Relaxed structures: R-3m PdCoO2(01-15) on P4mm BaTiO3(100)

4 cells of PdCoO2(01-15) on 5 of BaTiO3(100), with [2-1-10] along [011]; the film is strained by +0.9% and −1.6% in the plane and +0.6% along its normal. The learned potential PET-MAD placed the film on the substrate, for up to three pairs of terminations. DFT then relaxed up to 6 Å on each side of the interface, with the rest of the substrate held and the rest of the film rigid, and the same atoms of each slab alone.

The interface (25 Ba, 24 Co, 123 O, 24 Pd and 25 Ti atoms), relaxed in r2SCAN+rVV10:
221
Lattice="3.9762 4.0379 0 -11.9285 8.0758 0 0 0 44.8" pbc="T T F"
O -1.995 1.968 7.019
O -5.971 6.006 7.019
O -1.995 6.006 7.019
O -9.947 10.044 7.019
O -5.971 10.044 7.019
Ba 0.01 0.02 7.064
Ba -3.966 4.058 7.064
Ba 0.01 4.058 7.064
Ba -7.943 8.096 7.064
Ba -3.966 8.096 7.064
O -0.008 1.98 8.929
Ti -1.972 2.074 8.912
Ti 2.004 2.074 8.912
O -1.99 3.969 8.922
O 1.986 3.969 8.922
O -7.961 6.018 8.929
O -3.985 6.017 8.929
O -0.009 6.017 8.929
Ti -5.949 6.112 8.912
Ti -1.972 6.112 8.912
O -9.942 8.007 8.922
O -5.966 8.007 8.922
O -1.99 8.007 8.922
O -7.961 10.056 8.929
Ti -5.949 10.15 8.912
Ba 0.004 0.014 10.969
O -1.99 1.972 10.959
Ba -3.973 4.052 10.969
Ba 0.004 4.052 10.969
O -5.966 6.01 10.959
O -1.99 6.01 10.959
Ba -7.949 8.089 10.969
Ba -3.973 8.089 10.969
O -9.943 10.048 10.959
O -5.966 10.048 10.959
O 0 1.974 12.929
Ti -1.988 2.087 12.929
Ti 1.988 2.087 12.929
O -1.988 3.953 12.929
O 1.988 3.953 12.929
O -7.952 6.012 12.929
O -3.976 6.012 12.929
O 0 6.012 12.929
Ti -5.964 6.125 12.929
Ti -1.988 6.125 12.929
O -9.94 7.991 12.929
O -5.964 7.991 12.929
O -1.988 7.991 12.929
O -7.952 10.05 12.929
Ti -5.964 10.163 12.929
Ba 0 0.013 14.917
O -1.988 1.974 14.917
Ba -3.976 4.051 14.917
Ba 0 4.051 14.917
O -5.964 6.012 14.917
O -1.988 6.012 14.917
Ba -7.952 8.088 14.917
Ba -3.976 8.088 14.917
O -9.94 10.05 14.917
O -5.964 10.05 14.917
O 0 1.974 16.905
Ti -1.988 2.087 16.905
Ti 1.988 2.087 16.905
O -1.988 3.953 16.905
O 1.988 3.953 16.905
O -7.952 6.012 16.905
O -3.976 6.012 16.905
O 0 6.012 16.905
Ti -5.964 6.125 16.905
Ti -1.988 6.125 16.905
O -9.94 7.991 16.905
O -5.964 7.991 16.905
O -1.988 7.991 16.905
O -7.952 10.05 16.905
Ti -5.964 10.163 16.905
Ba 0 0.013 18.894
O -1.988 1.974 18.894
Ba -3.976 4.051 18.894
Ba 0 4.051 18.894
O -5.964 6.012 18.894
O -1.988 6.012 18.894
Ba -7.952 8.088 18.894
Ba -3.976 8.088 18.894
O -9.94 10.05 18.894
O -5.964 10.05 18.894
Ti -2.074 2.103 20.81
O -1.997 3.946 20.816
O 2.028 3.956 20.83
O 0.023 6.017 20.839
Ti -5.978 10.165 20.85
O 0.064 1.971 20.856
Ti 1.95 2.112 20.876
O -7.927 5.982 20.929
O -4.008 5.991 20.914
Ti -6.014 6.129 20.891
Ti -2.082 6.115 20.927
O -9.88 7.955 20.891
O -5.955 7.969 20.95
O -2.024 7.982 20.925
O -7.856 10.034 20.899
Ba -0.018 4.02 22.731
O -1.994 1.979 22.759
O -2.01 5.912 22.817
O -9.864 10.097 22.803
Ba -11.855 8.071 22.898
Ba -4.089 3.993 22.973
O -6.025 6.041 23.032
Ba -7.982 8.15 23.014
Ba -3.932 8.02 23.062
O -5.922 10.128 23.082
Ti -1.967 1.96 24.596
O -0.007 2.136 24.629
O 2.036 4.114 24.588
O -2.055 3.828 24.672
O 0.031 5.801 24.736
Ti 1.813 2.226 24.771
O -4.197 5.663 24.948
Ti -1.76 5.702 24.898
Ti -6.036 6.24 24.924
O -2.107 7.54 24.937
O -7.962 6.083 25.041
O -5.967 8.119 24.978
O -9.859 8.397 24.973
Ti -5.912 10.071 24.954
O -7.835 10.387 24.994
O 1.943 2.568 26.72
O -5.894 5.237 26.727
O -0.009 0.555 26.771
Co -4.035 5.341 26.82
O -3.887 7.184 26.83
Co -2.051 7.391 26.821
Co -10.074 8.747 26.842
Co -8.088 10.799 26.836
O -4.152 3.434 26.929
O -2.116 5.474 26.851
O -6.197 10.893 26.986
O -8.194 8.935 27.083
Pd -1.037 1.827 27.89
Pd 0.905 3.895 27.87
Pd -7.051 6.164 27.975
Pd -5.017 8.127 28.016
O -3.9 5.058 28.707
O -1.92 7.084 28.713
O -10.037 8.851 28.739
O -8.048 10.88 28.739
Co -4.03 3.179 28.775
Co -2.029 5.18 28.785
O -2.144 3.24 28.917
O -0.155 5.265 28.93
Co -10.151 6.977 28.892
Co -8.176 9.018 28.906
O -8.288 7.166 29.081
O -6.298 9.177 29.073
Pd 0.83 2.007 29.884
Pd 2.814 4.023 29.885
Pd -5.073 6.134 29.894
Pd -3.077 8.161 29.9
O -3.993 2.996 30.709
O -2.007 5.018 30.685
Co -2.122 3.13 30.836
Co -0.131 5.152 30.842
O -10.033 6.969 30.776
O -8.037 8.985 30.801
Co -8.157 7.11 30.916
Co -6.169 9.128 30.913
O -0.252 3.251 31.009
O 1.735 5.27 31.012
O -6.264 7.25 31.034
O -4.275 9.272 31.034
Pd -5.151 4.127 31.895
Pd -3.163 6.146 31.895
Pd -11.116 8.165 31.895
Pd -9.128 10.184 31.895
O -2.07 3.006 32.771
O -0.081 5.025 32.771
O -8.034 7.044 32.771
O -6.046 9.063 32.771
Co -0.192 3.143 32.907
Co 1.796 5.162 32.907
Co -6.156 7.181 32.907
Co -4.168 9.2 32.907
O -0.307 1.261 33.052
O 1.681 3.28 33.052
O -6.271 5.299 33.052
O -4.283 7.318 33.052
Pd -3.199 4.179 33.906
Pd -1.211 6.198 33.906
Pd -9.163 8.217 33.906
Pd -7.175 10.236 33.906
O -0.118 3.057 34.791
O 1.87 5.075 34.791
O -6.082 7.095 34.791
O -4.094 9.113 34.791
Co -0.228 1.173 34.942
Co 1.76 3.192 34.942
Co -6.192 5.212 34.942
Co -4.204 7.23 34.942
O -4.317 5.347 35.072
O -2.329 7.366 35.072
O -10.281 9.385 35.072
O -8.293 11.404 35.072
Pd -3.274 2.249 35.887
Pd -1.286 4.268 35.887
Pd -9.238 6.287 35.887
Pd -7.25 8.306 35.887
O -0.107 1.044 36.842
O 1.881 3.063 36.842
O -6.071 5.082 36.842
O -4.083 7.101 36.842
Co -4.172 5.195 36.915
Co -2.184 7.214 36.915
Co -10.136 9.233 36.915
Co -8.148 11.252 36.915
O -4.338 3.368 37.126
O -2.35 5.386 37.126
O -10.302 7.405 37.126
O -8.314 9.424 37.126
Pd -1.37 2.321 37.782
Pd 0.618 4.34 37.782
Pd -7.334 6.359 37.782
Pd -5.346 8.378 37.782

The strained slab of R-3m PdCoO2(01-15) alone (24 Co, 48 O and 24 Pd atoms), relaxed in r2SCAN+rVV10:
96
Lattice="3.9762 4.0379 0 -11.9285 8.0758 0 0 0 25.6" pbc="T T F"
O 0.011 0.823 7.287
O 2 2.842 7.287
O -5.953 4.861 7.287
O -3.964 6.88 7.287
O -4.234 3.163 7.54
Co -4.128 5.048 7.485
O -2.246 5.182 7.54
Co -2.14 7.067 7.485
O -10.199 7.201 7.54
Co -10.092 9.086 7.485
O -8.211 9.22 7.54
Co -8.104 11.105 7.485
Pd -1.072 1.947 8.453
Pd 0.916 3.966 8.453
Pd -7.036 5.985 8.453
Pd -5.048 8.004 8.453
O -3.998 4.913 9.306
O -2.01 6.932 9.306
O -9.962 8.951 9.306
O -7.974 10.97 9.306
Co -4.114 3.033 9.398
Co -2.126 5.052 9.398
Co -10.079 7.071 9.398
Co -8.09 9.089 9.398
O -2.237 3.166 9.547
O -0.249 5.184 9.547
O -8.201 7.203 9.547
O -6.213 9.222 9.547
Pd 0.842 2.043 10.438
Pd 2.83 4.062 10.438
Pd -5.123 6.081 10.438
Pd -3.135 8.1 10.438
O -4.032 2.94 11.305
O -2.044 4.959 11.305
O -9.996 6.978 11.305
O -8.008 8.997 11.305
Co -2.162 3.082 11.428
Co -0.174 5.101 11.428
Co -8.126 7.12 11.428
Co -6.138 9.139 11.428
O -0.284 3.215 11.572
O 1.704 5.234 11.572
O -6.248 7.253 11.572
O -4.26 9.272 11.572
Pd -5.157 4.106 12.446
Pd -3.169 6.125 12.446
Pd -11.121 8.144 12.446
Pd -9.133 10.163 12.446
O -2.075 2.985 13.322
O -0.087 5.004 13.322
O -8.039 7.023 13.322
O -6.051 9.042 13.322
Co -0.198 3.122 13.459
Co 1.79 5.141 13.459
Co -6.162 7.16 13.459
Co -4.174 9.179 13.459
O -0.313 1.241 13.603
O 1.675 3.26 13.603
O -6.277 5.279 13.603
O -4.289 7.298 13.603
Pd -3.204 4.158 14.457
Pd -1.216 6.177 14.457
Pd -9.169 8.196 14.457
Pd -7.18 10.215 14.457
O -0.123 3.036 15.342
O 1.865 5.055 15.342
O -6.088 7.074 15.342
O -4.1 9.093 15.342
Co -0.234 1.153 15.493
Co 1.754 3.172 15.493
Co -6.198 5.191 15.493
Co -4.21 7.21 15.493
O -4.323 5.327 15.623
O -2.335 7.345 15.623
O -10.287 9.364 15.623
O -8.299 11.383 15.623
Pd -3.28 2.228 16.438
Pd -1.292 4.247 16.438
Pd -9.244 6.266 16.438
Pd -7.256 8.285 16.438
O -0.113 1.023 17.393
O 1.875 3.042 17.393
O -6.077 5.061 17.393
O -4.089 7.08 17.393
Co -4.178 5.175 17.466
Co -2.19 7.194 17.466
Co -10.142 9.213 17.466
Co -8.154 11.232 17.466
O -4.344 3.347 17.677
O -2.356 5.366 17.677
O -10.308 7.385 17.677
O -8.32 9.404 17.677
Pd -1.375 2.3 18.334
Pd 0.613 4.319 18.334
Pd -7.34 6.338 18.334
Pd -5.352 8.357 18.334

The interface (25 Ba, 24 Co, 123 O, 24 Pd and 25 Ti atoms), relaxed in r2SCAN+rVV10:
221
Lattice="3.9762 4.0379 0 -11.9285 8.0758 0 0 0 44.8" pbc="T T F"
O -1.995 1.968 7.112
O -5.971 6.006 7.112
O -1.995 6.006 7.112
O -9.947 10.044 7.112
O -5.971 10.044 7.112
Ba 0.01 0.02 7.157
Ba -3.966 4.058 7.157
Ba 0.01 4.058 7.157
Ba -7.943 8.096 7.157
Ba -3.966 8.096 7.157
O -0.008 1.98 9.022
Ti -1.972 2.074 9.004
Ti 2.004 2.074 9.004
O -1.99 3.969 9.014
O 1.986 3.969 9.014
O -7.961 6.018 9.022
O -3.985 6.017 9.022
O -0.009 6.017 9.022
Ti -5.949 6.112 9.004
Ti -1.972 6.112 9.004
O -9.942 8.007 9.014
O -5.966 8.007 9.014
O -1.99 8.007 9.014
O -7.961 10.056 9.022
Ti -5.949 10.15 9.004
Ba 0.004 0.014 11.062
O -1.99 1.972 11.052
Ba -3.973 4.052 11.062
Ba 0.004 4.052 11.062
O -5.966 6.01 11.052
O -1.99 6.01 11.052
Ba -7.949 8.089 11.062
Ba -3.973 8.089 11.062
O -9.943 10.048 11.052
O -5.966 10.048 11.052
O 0 1.974 13.022
Ti -1.988 2.087 13.022
Ti 1.988 2.087 13.022
O -1.988 3.953 13.022
O 1.988 3.953 13.022
O -7.952 6.012 13.022
O -3.976 6.012 13.022
O 0 6.012 13.022
Ti -5.964 6.125 13.022
Ti -1.988 6.125 13.022
O -9.94 7.991 13.022
O -5.964 7.991 13.022
O -1.988 7.991 13.022
O -7.952 10.05 13.022
Ti -5.964 10.163 13.022
Ba 0 0.013 15.01
O -1.988 1.974 15.01
Ba -3.976 4.051 15.01
Ba 0 4.051 15.01
O -5.964 6.012 15.01
O -1.988 6.012 15.01
Ba -7.952 8.088 15.01
Ba -3.976 8.088 15.01
O -9.94 10.05 15.01
O -5.964 10.05 15.01
O 0 1.974 16.998
Ti -1.988 2.087 16.998
Ti 1.988 2.087 16.998
O -1.988 3.953 16.998
O 1.988 3.953 16.998
O -7.952 6.012 16.998
O -3.976 6.012 16.998
O 0 6.012 16.998
Ti -5.964 6.125 16.998
Ti -1.988 6.125 16.998
O -9.94 7.991 16.998
O -5.964 7.991 16.998
O -1.988 7.991 16.998
O -7.952 10.05 16.998
Ti -5.964 10.163 16.998
Ba 0 0.013 18.986
O -1.988 1.974 18.986
Ba -3.976 4.051 18.986
Ba 0 4.051 18.986
O -5.964 6.012 18.986
O -1.988 6.012 18.986
Ba -7.952 8.088 18.986
Ba -3.976 8.088 18.986
O -9.94 10.05 18.986
O -5.964 10.05 18.986
Ti -2.063 2.114 20.927
O -1.995 3.968 20.947
O -3.955 6.001 20.924
Ti -2.097 6.137 20.922
O -2.005 7.963 20.942
Ti -5.977 10.161 20.913
O 0.073 1.973 20.968
Ti 1.986 2.081 21.017
O 2.035 3.933 20.955
O 0.017 6.018 20.964
O -9.903 7.967 21.002
O -7.889 10.036 21.019
O -7.985 5.999 21.066
Ti -6.012 6.11 21.075
O -5.976 8.018 21.084
O -1.966 1.972 22.834
Ba -0.018 0.084 22.91
Ba -0.008 4.043 22.854
O -5.867 5.873 22.872
Ba -4.052 3.987 23
O -2.131 6.05 23.012
O -9.862 10.06 23.029
Ba -4.034 8.035 23.133
Ba -7.835 8.044 23.177
O -6.065 10.265 23.304
O -1.949 3.905 24.684
O 2.012 4.122 24.735
O -0.032 5.935 24.739
Ti -2.011 2.021 24.754
O 0.004 2.196 24.94
O -7.666 5.779 24.859
Ti -1.967 5.867 24.861
O -5.725 7.528 25.017
Ti 1.821 2.342 25.052
Ti -6.227 10.666 25.079
O -3.899 5.488 25.338
O -2.038 7.644 25.341
Ti -5.895 5.759 25.404
O -9.871 8.442 25.369
O -7.992 10.525 25.421
Pd -0.802 3.763 26.556
Pd -8.673 5.897 26.645
Pd -6.828 8.119 26.55
Pd 1.043 5.813 26.83
O 1.957 2.639 27.147
O -0.003 0.657 27.297
O -5.773 5.173 27.295
Co -3.891 5.28 27.345
O -3.791 7.13 27.333
Co -1.955 7.308 27.35
O -2.001 5.353 27.431
Co -10.075 8.84 27.396
Co -8.09 10.914 27.409
O -4.049 3.39 27.495
O -10.175 6.989 27.637
O -8.179 9.044 27.65
Pd -0.985 1.863 28.537
Pd 0.961 3.833 28.486
Pd -6.91 6.149 28.578
Pd -4.925 8.089 28.579
O -1.855 7.061 29.241
O -3.833 5.047 29.253
O -9.977 8.902 29.3
O -7.996 10.922 29.309
Co -3.967 3.161 29.385
Co -1.965 5.161 29.383
O -0.092 5.238 29.548
Co -10.087 7.023 29.497
Co -8.096 9.05 29.495
O -2.088 3.239 29.557
O -6.203 9.196 29.647
O -8.196 7.189 29.651
Pd 0.892 2.011 30.497
Pd 2.866 4.037 30.483
Pd -4.978 6.124 30.496
Pd -3.005 8.158 30.464
O -3.934 2.994 31.3
O -1.944 5.018 31.293
O -9.943 6.975 31.375
O -7.954 8.994 31.38
Co -2.059 3.129 31.456
Co -0.067 5.144 31.455
Co -8.066 7.113 31.505
Co -6.078 9.13 31.502
O -0.189 3.249 31.618
O 1.796 5.271 31.615
O -6.173 7.251 31.628
O -4.186 9.272 31.621
Pd -5.078 4.131 32.497
Pd -3.09 6.15 32.497
Pd -11.043 8.169 32.497
Pd -9.054 10.188 32.497
O -1.995 3.008 33.366
O -0.007 5.027 33.366
O -7.959 7.046 33.366
O -5.971 9.065 33.366
Co -0.118 3.144 33.512
Co 1.87 5.163 33.512
Co -6.082 7.182 33.512
Co -4.094 9.201 33.512
O -0.239 1.269 33.641
O 1.749 3.288 33.641
O -6.203 5.307 33.641
O -4.215 7.326 33.641
Pd -3.123 4.181 34.499
Pd -1.135 6.2 34.499
Pd -9.088 8.219 34.499
Pd -7.1 10.238 34.499
O -0.045 3.058 35.405
O 1.943 5.077 35.405
O -6.009 7.096 35.405
O -4.021 9.115 35.405
Co -0.156 1.175 35.55
Co 1.832 3.194 35.55
Co -6.12 5.213 35.55
Co -4.132 7.232 35.55
O -4.253 5.357 35.64
O -2.265 7.376 35.64
O -10.217 9.395 35.64
O -8.229 11.414 35.64
Pd -3.199 2.257 36.49
Pd -1.211 4.276 36.49
Pd -9.163 6.295 36.49
Pd -7.175 8.314 36.49
O -0.011 1.018 37.408
O 1.977 3.037 37.408
O -5.976 5.056 37.408
O -3.987 7.075 37.408
Co -4.103 5.199 37.455
Co -2.115 7.218 37.455
Co -10.067 9.237 37.455
Co -8.079 11.256 37.455
O -4.27 3.373 37.677
O -2.282 5.392 37.677
O -10.235 7.411 37.677
O -8.247 9.43 37.677

The strained slab of R-3m PdCoO2(01-15) alone (24 Co, 48 O and 24 Pd atoms), relaxed in r2SCAN+rVV10:
96
Lattice="3.9762 4.0379 0 -11.9285 8.0758 0 0 0 25.6" pbc="T T F"
Pd -0.917 3.905 7.259
Pd 1.071 5.924 7.259
Pd -6.882 7.943 7.259
Pd -4.893 9.962 7.259
O 0.069 0.847 7.948
O 2.057 2.866 7.948
O -5.895 4.885 7.948
O -3.907 6.904 7.948
Co -4.072 5.074 8.149
Co -2.084 7.093 8.149
Co -10.036 9.112 8.149
Co -8.049 11.131 8.149
O -4.162 3.169 8.21
O -2.174 5.189 8.21
O -10.126 7.208 8.21
O -8.138 9.226 8.21
Pd -1.005 1.968 9.154
Pd 0.983 3.987 9.154
Pd -6.969 6.006 9.154
Pd -4.981 8.025 9.154
O -3.927 4.922 9.987
O -1.938 6.941 9.987
O -9.891 8.959 9.987
O -7.903 10.979 9.987
Co -4.043 3.041 10.11
Co -2.054 5.06 10.11
Co -10.007 7.079 10.11
Co -8.019 9.098 10.11
O -2.164 3.174 10.256
O -0.177 5.193 10.256
O -8.129 7.212 10.256
O -6.141 9.231 10.256
Pd 0.914 2.053 11.136
Pd 2.902 4.072 11.136
Pd -5.05 6.091 11.136
Pd -3.062 8.11 11.136
O -3.961 2.95 12.002
O -1.973 4.969 12.002
O -9.925 6.988 12.002
O -7.937 9.007 12.002
Co -2.086 3.087 12.139
Co -0.098 5.106 12.139
Co -8.05 7.125 12.139
Co -6.062 9.144 12.139
O -0.211 3.223 12.276
O 1.777 5.242 12.276
O -6.175 7.261 12.276
O -4.187 9.28 12.276
Pd -5.088 4.12 13.155
Pd -3.1 6.139 13.155
Pd -11.052 8.158 13.155
Pd -9.064 10.177 13.155
O -2.005 2.996 14.024
O -0.017 5.015 14.024
O -7.969 7.034 14.024
O -5.981 9.053 14.024
Co -0.127 3.133 14.17
Co 1.861 5.152 14.17
Co -6.092 7.171 14.17
Co -4.104 9.19 14.17
O -0.249 1.258 14.299
O 1.739 3.276 14.299
O -6.213 5.295 14.299
O -4.225 7.314 14.299
Pd -3.133 4.17 15.157
Pd -1.145 6.189 15.157
Pd -9.097 8.208 15.157
Pd -7.109 10.227 15.157
O -0.054 3.047 16.063
O 1.934 5.066 16.063
O -6.018 7.085 16.063
O -4.03 9.104 16.063
Co -0.165 1.164 16.207
Co 1.823 3.183 16.207
Co -6.13 5.202 16.207
Co -4.142 7.221 16.207
O -4.263 5.346 16.298
O -2.275 7.364 16.298
O -10.227 9.383 16.298
O -8.239 11.402 16.298
Pd -3.208 2.246 17.148
Pd -1.22 4.265 17.148
Pd -9.173 6.284 17.148
Pd -7.184 8.303 17.148
O -0.021 1.007 18.066
O 1.967 3.026 18.066
O -5.985 5.045 18.066
Co -4.112 5.188 18.112
O -3.997 7.064 18.066
Co -2.124 7.207 18.112
Co -10.077 9.226 18.112
Co -8.088 11.245 18.112
O -4.28 3.361 18.335
O -2.292 5.38 18.335
O -10.244 7.399 18.335
O -8.256 9.418 18.335

The interface (25 Ba, 24 Co, 123 O, 24 Pd and 25 Ti atoms), relaxed in r2SCAN+rVV10:
221
Lattice="3.9762 4.0379 0 -11.9285 8.0758 0 0 0 44.8" pbc="T T F"
O 0.096 1.929 6.668
O -1.941 3.887 6.69
O 2.035 3.887 6.69
O -7.856 5.967 6.668
O -3.88 5.967 6.668
O 0.096 5.967 6.668
O -9.893 7.925 6.69
O -5.917 7.925 6.69
O -1.941 7.925 6.69
O -7.856 10.005 6.668
Ti -2.064 2.096 6.801
Ti 1.912 2.096 6.801
Ti -6.04 6.134 6.801
Ti -2.064 6.134 6.801
Ti -6.04 10.172 6.801
Ba -3.995 4.047 8.601
Ba -0.019 4.047 8.601
Ba 3.957 4.047 8.601
Ba -7.971 8.085 8.601
Ba -3.995 8.085 8.601
O -1.965 1.966 8.681
O -5.942 6.004 8.681
O -1.965 6.004 8.681
O -9.918 10.042 8.681
O -5.942 10.042 8.681
O 0.048 1.962 10.668
Ti -2.057 2.101 10.686
Ti 1.919 2.101 10.686
O -1.969 3.935 10.671
O 2.007 3.935 10.671
O -7.904 6 10.668
O -3.928 6 10.668
O 0.048 6 10.668
Ti -6.033 6.139 10.686
Ti -2.057 6.139 10.686
O -9.921 7.973 10.671
O -5.945 7.973 10.671
O -1.969 7.973 10.671
O -7.904 10.038 10.668
Ti -6.033 10.177 10.686
Ba 0 0.013 12.654
O -1.988 1.974 12.654
Ba -3.976 4.051 12.654
Ba 0 4.051 12.654
O -5.964 6.012 12.654
O -1.988 6.012 12.654
Ba -7.952 8.088 12.654
Ba -3.976 8.088 12.654
O -9.94 10.05 12.654
O -5.964 10.05 12.654
O 0 1.974 14.642
Ti -1.988 2.087 14.642
Ti 1.988 2.087 14.642
O -1.988 3.953 14.642
O 1.988 3.953 14.642
O -7.952 6.012 14.642
O -3.976 6.012 14.642
O 0 6.012 14.642
Ti -5.964 6.125 14.642
Ti -1.988 6.125 14.642
O -9.94 7.991 14.642
O -5.964 7.991 14.642
O -1.988 7.991 14.642
O -7.952 10.05 14.642
Ti -5.964 10.163 14.642
Ba 0 0.013 16.63
O -1.988 1.974 16.63
Ba -3.976 4.051 16.63
Ba 0 4.051 16.63
O -5.964 6.012 16.63
O -1.988 6.012 16.63
Ba -7.952 8.088 16.63
Ba -3.976 8.088 16.63
O -9.94 10.05 16.63
O -5.964 10.05 16.63
O 0 1.974 18.618
Ti -1.988 2.087 18.618
Ti 1.988 2.087 18.618
O -1.988 3.953 18.618
O 1.988 3.953 18.618
O -7.952 6.012 18.618
O -3.976 6.012 18.618
O 0 6.012 18.618
Ti -5.964 6.125 18.618
Ti -1.988 6.125 18.618
O -9.94 7.991 18.618
O -5.964 7.991 18.618
O -1.988 7.991 18.618
O -7.952 10.05 18.618
Ti -5.964 10.163 18.618
Ba 0.004 0.003 20.586
O -2.031 2.006 20.583
Ba -3.974 4.04 20.6
Ba 0.043 4.005 20.623
O -5.928 5.976 20.573
O -1.981 6.017 20.63
Ba -7.958 8.086 20.595
Ba -4.013 8.12 20.613
O -5.961 10.034 20.551
O -9.954 10.054 20.557
Ti -1.986 6.071 22.458
O -0.032 1.985 22.588
O 1.965 3.981 22.626
O -7.942 6.01 22.6
O -9.942 7.999 22.575
O -5.952 7.996 22.604
O -7.964 10.055 22.574
Ti -1.948 2.05 22.7
Ti 2.014 2.059 22.656
O -1.989 4.031 22.713
O -3.909 5.995 22.701
O -0.067 6.009 22.723
Ti -5.99 6.124 22.682
O -1.988 7.939 22.692
Ti -5.958 10.146 22.661
Ba -0.019 0.029 24.466
O -1.971 1.966 24.519
Ba -3.988 4.018 24.511
O -5.985 6.027 24.498
O -9.936 9.974 24.475
O -5.998 10.048 24.486
Ba -7.908 8.041 24.587
Ba -3.939 8.048 24.699
Ba -0.022 4.094 24.774
O -1.903 6.109 25.243
O -5.83 4.123 27.051
O -3.872 6.124 27.057
Co -1.986 6.267 27.068
O -11.743 8.18 27.181
O -9.741 10.21 27.216
Co -4.011 4.3 27.332
O -2.112 4.39 27.329
O -0.102 6.437 27.323
Co -9.914 8.376 27.364
O -8.017 8.479 27.37
Co -7.912 10.372 27.369
O -6.024 10.511 27.395
Pd -0.937 1.24 28.315
Pd 1.074 3.248 28.341
Pd -6.903 5.225 28.272
Pd -4.895 7.265 28.283
O -3.863 4.162 29.135
O -1.894 6.199 29.051
Co -1.999 4.325 29.205
Co -0.027 6.328 29.202
O -9.782 8.211 29.175
O -7.794 10.229 29.179
Co -7.911 8.346 29.25
Co -5.926 10.373 29.252
O -2.116 2.434 29.378
O -0.13 4.457 29.372
O -8.027 6.459 29.385
O -6.039 8.481 29.387
Pd -2.975 7.34 30.25
Pd 0.996 1.305 30.287
Pd 2.99 3.329 30.29
Pd -4.976 5.332 30.267
O -1.909 4.228 31.12
O 0.075 6.243 31.119
O -7.847 8.254 31.144
O -5.857 10.271 31.153
Co -2.029 2.349 31.254
Co -0.04 4.368 31.254
Co -7.964 6.373 31.267
Co -5.974 8.395 31.267
O -0.147 2.48 31.403
O 1.842 4.5 31.404
O -6.09 6.509 31.407
O -4.097 8.524 31.405
Pd -3.021 5.387 32.278
Pd -1.033 7.406 32.278
Pd -8.985 9.425 32.278
Pd -6.997 11.444 32.278
O -1.927 2.247 33.154
O 0.061 4.266 33.154
O -7.891 6.285 33.154
O -5.903 8.303 33.154
Co -0.05 2.384 33.29
Co 1.939 4.403 33.29
Co -6.014 6.422 33.29
Co -4.026 8.441 33.29
O -0.164 0.502 33.434
O 1.824 2.521 33.434
O -6.129 4.54 33.434
O -4.141 6.559 33.434
Pd -3.056 3.42 34.289
Pd -1.068 5.438 34.289
Pd -9.02 7.457 34.289
Pd -7.032 9.476 34.289
O 0.025 2.297 35.173
O 2.013 4.316 35.173
O -5.939 6.335 35.173
O -3.951 8.354 35.173
Co -0.085 0.414 35.324
Co 1.903 2.433 35.324
Co -6.05 4.452 35.324
Co -4.062 6.471 35.324
O -4.174 4.588 35.455
O -2.186 6.607 35.455
O -10.139 8.626 35.455
O -8.151 10.645 35.455
Pd -1.144 3.509 36.27
Pd 0.844 5.528 36.27
Pd -7.108 7.546 36.27
Pd -5.12 9.566 36.27
O 0.036 0.285 37.225
O 2.023 2.304 37.225
O -5.929 4.322 37.225
O -3.941 6.341 37.225
Co -4.03 4.436 37.298
Co -2.042 6.455 37.298
Co -9.994 8.474 37.298
Co -8.006 10.493 37.298
O -2.207 4.627 37.509
O -0.219 6.646 37.509
O -8.172 8.665 37.509
O -6.183 10.684 37.509
Pd -1.227 1.561 38.165
Pd 0.761 3.58 38.165
Pd -7.191 5.599 38.165
Pd -5.203 7.618 38.165
